Relaxed structures: Im-3m Ta(100) on P-3m1 SrMg2Bi2(10-11)

8 cells of Ta(100) on 2 of SrMg2Bi2(10-11), with [01-1] along [1-210]; the film is strained by +2.9% and −3.8% in the plane and +1.0% along its normal. The learned potential PET-MAD placed the film on the substrate, for up to three pairs of terminations. DFT then relaxed up to 6 Å on each side of the interface, with the rest of the substrate held and the rest of the film rigid, and the same atoms of each slab alone.

The interface (Bi24Mg24Sr12Ta56), relaxed in r2SCAN+rVV10:
116
Lattice="4.7958 0 0 0 17.9195 0 0 0 44.8" pbc="T T F"
Mg 2.391 4.413 6.617
Mg 4.789 13.373 6.617
Bi 4.79 5.909 6.907
Bi 2.392 14.869 6.907
Sr 2.394 8.332 7.34
Sr 4.792 17.291 7.34
Bi 2.393 1.739 7.502
Bi 4.791 10.698 7.502
Mg 4.791 3.175 8.385
Mg 2.393 12.134 8.385
Mg 0.001 6.266 9.84
Mg 2.399 15.225 9.84
Bi 2.397 7.78 10.678
Bi 4.795 16.74 10.678
Sr 2.398 1.259 10.979
Sr 0 10.219 10.979
Bi 0 3.685 11.272
Bi 2.398 12.645 11.272
Mg 2.398 5.178 12.053
Mg 0 14.138 12.053
Mg 2.398 8.225 13.584
Mg 0 17.184 13.584
Bi 2.398 0.758 14.365
Bi 0 9.718 14.365
Sr 0 3.184 14.659
Sr 2.398 12.144 14.659
Bi 2.398 5.61 14.952
Bi 0 14.57 14.952
Mg 0 7.103 15.733
Mg 2.398 16.063 15.733
Mg 2.398 1.19 17.264
Mg 0 10.15 17.264
Bi 0 2.683 18.046
Bi 2.398 11.643 18.046
Sr 2.398 5.109 18.339
Sr 0 14.069 18.339
Bi 0 7.535 18.632
Bi 2.398 16.495 18.632
Mg 0 0.069 19.413
Mg 2.398 9.028 19.413
Mg 0 3.115 20.944
Mg 2.398 12.075 20.944
Bi 2.398 4.609 21.726
Bi 0 13.568 21.726
Sr 0.055 7.025 22.001
Sr 2.345 15.986 21.996
Bi 4.663 0.507 22.334
Bi 2.531 9.466 22.332
Mg 2.207 2.047 23.192
Mg 0.19 11.005 23.188
Mg 1.852 4.916 24.595
Mg 0.598 13.864 24.589
Sr 3.298 8.939 25.586
Sr 3.893 17.891 25.588
Bi 1.46 2.335 26.352
Bi 0.939 11.295 26.354
Bi 0.943 6.828 26.6
Bi 1.449 15.783 26.617
Mg 3.893 4.458 26.711
Mg 3.323 13.426 26.71
Ta 3.742 2.083 28.542
Ta 1.434 4.513 28.531
Ta 3.453 11.041 28.543
Ta 0.987 13.463 28.541
Ta 1.27 0.143 28.576
Ta 3.407 6.89 28.551
Ta 1.133 9.095 28.571
Ta 3.785 15.857 28.563
Ta 3.695 4.495 30.02
Ta 3.51 13.452 30.02
Ta 1.147 6.771 30.117
Ta 1.257 15.731 30.117
Ta 3.658 0.036 30.203
Ta 1.289 2.291 30.184
Ta 3.543 8.991 30.2
Ta 1.117 11.245 30.185
Ta 1.233 4.526 31.733
Ta 1.176 13.485 31.731
Ta 1.235 0.023 31.821
Ta 3.644 2.294 31.801
Ta 3.598 6.724 31.759
Ta 1.172 8.98 31.82
Ta 3.56 11.252 31.8
Ta 3.604 15.684 31.758
Ta 3.602 0.027 33.453
Ta 1.204 2.267 33.453
Ta 3.602 4.507 33.453
Ta 1.204 6.747 33.453
Ta 3.602 8.986 33.453
Ta 1.204 11.226 33.453
Ta 3.602 13.466 33.453
Ta 1.204 15.706 33.453
Ta 1.202 0.026 35.141
Ta 3.599 2.266 35.141
Ta 1.202 4.506 35.141
Ta 3.599 6.746 35.141
Ta 1.202 8.986 35.141
Ta 3.599 11.226 35.141
Ta 1.202 13.466 35.141
Ta 3.599 15.706 35.141
Ta 3.596 0.025 36.815
Ta 1.198 2.265 36.815
Ta 3.596 4.505 36.815
Ta 1.198 6.745 36.815
Ta 3.596 8.985 36.815
Ta 1.198 11.225 36.815
Ta 3.596 13.465 36.815
Ta 1.198 15.705 36.815
Ta 1.196 0.025 38.277
Ta 3.594 2.265 38.277
Ta 1.196 4.505 38.277
Ta 3.594 6.745 38.277
Ta 1.196 8.985 38.277
Ta 3.594 11.225 38.277
Ta 1.196 13.465 38.277
Ta 3.594 15.705 38.277

The strained slab of Im-3m Ta(100) alone (Ta56), relaxed in r2SCAN+rVV10:
56
Lattice="4.7958 0 0 0 17.9195 0 0 0 23.04" pbc="T T F"
Ta 3.606 2.228 6.679
Ta 1.209 4.468 6.679
Ta 3.606 6.708 6.679
Ta 1.209 8.948 6.679
Ta 3.606 11.188 6.679
Ta 1.209 13.427 6.679
Ta 3.606 15.667 6.679
Ta 1.209 17.907 6.679
Ta 1.209 2.228 8.161
Ta 3.607 4.468 8.161
Ta 1.209 6.708 8.161
Ta 3.607 8.948 8.161
Ta 1.209 11.188 8.161
Ta 3.607 13.428 8.161
Ta 1.209 15.668 8.161
Ta 3.607 17.907 8.161
Ta 3.607 2.228 9.821
Ta 1.21 4.468 9.821
Ta 3.607 6.708 9.821
Ta 1.21 8.948 9.821
Ta 3.607 11.188 9.821
Ta 1.21 13.428 9.821
Ta 3.607 15.668 9.821
Ta 1.21 17.908 9.821
Ta 1.21 2.228 11.516
Ta 3.607 4.468 11.516
Ta 1.21 6.708 11.516
Ta 3.607 8.948 11.516
Ta 1.21 11.188 11.516
Ta 3.607 13.428 11.516
Ta 1.21 15.668 11.516
Ta 3.607 17.907 11.516
Ta 3.605 2.227 13.204
Ta 1.207 4.467 13.204
Ta 3.605 6.707 13.204
Ta 1.207 8.947 13.204
Ta 3.605 11.187 13.204
Ta 1.207 13.427 13.204
Ta 3.605 15.667 13.204
Ta 1.207 17.907 13.204
Ta 1.203 2.226 14.879
Ta 3.601 4.466 14.879
Ta 1.203 6.706 14.879
Ta 3.601 8.946 14.879
Ta 1.203 11.186 14.879
Ta 3.601 13.426 14.879
Ta 1.203 15.666 14.879
Ta 3.601 17.906 14.879
Ta 3.6 2.227 16.34
Ta 1.202 4.466 16.34
Ta 3.6 6.707 16.34
Ta 1.202 8.946 16.34
Ta 3.6 11.186 16.34
Ta 1.202 13.426 16.34
Ta 3.6 15.666 16.34
Ta 1.202 17.906 16.34
